Relaxed structures from a DFT study of Ni3P (I-4)

They can include metastable forms and reference structures, such as a clean host or a free molecule. Learned potentials proposed many of the starting structures, and made any amorphous part.

A crystal (Ni3P), relaxed in rev-vdW-DF2:
{"group": "I-4", "cell": {"a": 8.927, "c": 4.36}, "sites": [["Ni", "8g", 0.0328, 0.6346, 0.476], ["Ni", "8g", 0.0767, 0.1119, 0.2592], ["Ni", "8g", 0.1683, 0.2204, 0.7449], ["P", "8g", 0.0484, 0.7149, 0.9803]]}
